Relaxed structures from a DFT study of a vacancy of N in ZrN (Fm-3m)

They can include metastable forms and reference structures, such as a clean host or a free molecule. Learned potentials proposed many of the starting structures, and made any amorphous part.

A periodic cell (N63Zr64), relaxed in PBEsol:
127
Lattice="0 9.1045 9.1045 9.1045 0 9.1045 9.1045 9.1045 0" pbc="T T T"
Zr 0.026 0.029 0.029
Zr 4.52 4.523 0.029
N 4.55 4.553 2.275
Zr 6.819 4.57 2.276
Zr 4.567 6.822 2.275
N 6.826 6.828 2.275
Zr 9.084 6.835 2.275
Zr 6.832 9.087 2.276
N 9.101 9.104 2.275
Zr 4.52 0.029 4.522
Zr 0.027 4.523 4.522
Zr 4.52 4.523 4.522
Zr 9.131 9.133 4.522
N 4.551 2.276 4.553
Zr 6.819 2.276 4.569
N 2.274 4.553 4.552
N 6.825 4.554 4.553
Zr 2.273 6.822 4.569
N 4.551 6.827 4.553
Zr 6.826 6.829 4.575
N 9.1 6.83 4.553
Zr 11.378 6.835 4.57
N 6.827 9.103 4.553
N 11.378 9.104 4.552
Zr 6.833 11.38 4.569
N 9.101 11.381 4.553
Zr 11.378 11.381 4.637
Zr 4.567 2.276 6.821
N 6.826 2.276 6.828
Zr 9.084 2.276 6.835
Zr 2.274 4.57 6.821
N 4.551 4.554 6.826
Zr 6.826 4.575 6.827
N 9.1 4.554 6.829
Zr 11.378 4.57 6.834
N 2.273 6.828 6.828
Zr 4.573 6.828 6.828
N 6.826 6.828 6.828
Zr 9.079 6.828 6.828
N 11.378 6.828 6.828
Zr 2.274 9.087 6.834
N 4.551 9.103 6.829
Zr 6.825 9.082 6.827
N 9.1 9.103 6.826
Zr 11.378 9.087 6.821
N 13.656 9.103 6.827
Zr 4.568 11.381 6.835
N 6.826 11.381 6.828
Zr 9.084 11.381 6.821
N 11.378 11.381 6.845
N 9.1 13.658 6.826
Zr 6.833 2.276 9.086
N 9.101 2.276 9.103
Zr 9.131 4.523 9.133
N 6.827 4.554 9.102
N 11.378 4.553 9.103
Zr 2.273 6.835 9.086
N 4.551 6.83 9.102
Zr 6.826 6.829 9.081
N 9.1 6.827 9.102
Zr 11.378 6.822 9.086
N 13.656 6.827 9.102
N 2.274 9.104 9.103
Zr 4.52 9.134 9.133
N 6.825 9.103 9.102
Zr 9.126 9.128 9.128
N 11.378 9.104 9.103
Zr 13.63 9.128 9.128
N 15.931 9.103 9.102
N 4.551 11.381 9.103
Zr 6.819 11.38 9.086
N 9.101 11.381 9.103
Zr 11.378 11.38 9.079
N 13.655 11.381 9.103
Zr 9.126 13.633 9.128
Zr 13.63 13.633 9.128
N 6.825 13.658 9.102
N 11.378 13.657 9.103
N 9.1 15.934 9.102
Zr 6.832 4.57 11.38
N 9.101 4.553 11.38
Zr 11.378 4.637 11.38
Zr 4.567 6.835 11.379
N 6.826 6.828 11.38
Zr 9.084 6.822 11.379
N 11.378 6.846 11.38
N 4.55 9.104 11.38
Zr 6.819 9.087 11.38
N 9.101 9.104 11.38
Zr 11.378 9.08 11.381
N 13.655 9.104 11.38
Zr 4.635 11.381 11.379
N 6.843 11.381 11.38
Zr 9.077 11.381 11.379
N 11.378 11.381 11.38
Zr 13.679 11.381 11.379
N 15.913 11.381 11.38
Zr 18.121 11.381 11.38
N 9.101 13.657 11.38
Zr 11.378 13.682 11.381
N 13.655 13.657 11.38
N 11.378 15.916 11.38
Zr 11.378 18.124 11.38
Zr 9.126 9.128 13.632
Zr 13.63 9.128 13.632
Zr 9.126 13.633 13.632
Zr 13.63 13.633 13.632
N 9.1 6.827 13.658
N 6.825 9.103 13.658
N 11.378 9.104 13.657
N 9.101 11.381 13.657
Zr 11.378 11.38 13.681
N 13.655 11.381 13.657
N 11.378 13.657 13.657
N 15.932 13.658 13.658
N 13.656 15.934 13.658
Zr 15.93 15.933 13.679
N 9.1 9.103 15.933
N 11.378 11.381 15.915
N 13.656 13.658 15.933
Zr 15.93 13.68 15.931
Zr 13.677 15.933 15.933
N 15.93 15.933 15.932
Zr 18.183 15.933 15.933
Zr 15.93 18.186 15.931
Zr 11.378 11.38 18.123
Zr 15.93 15.933 18.185
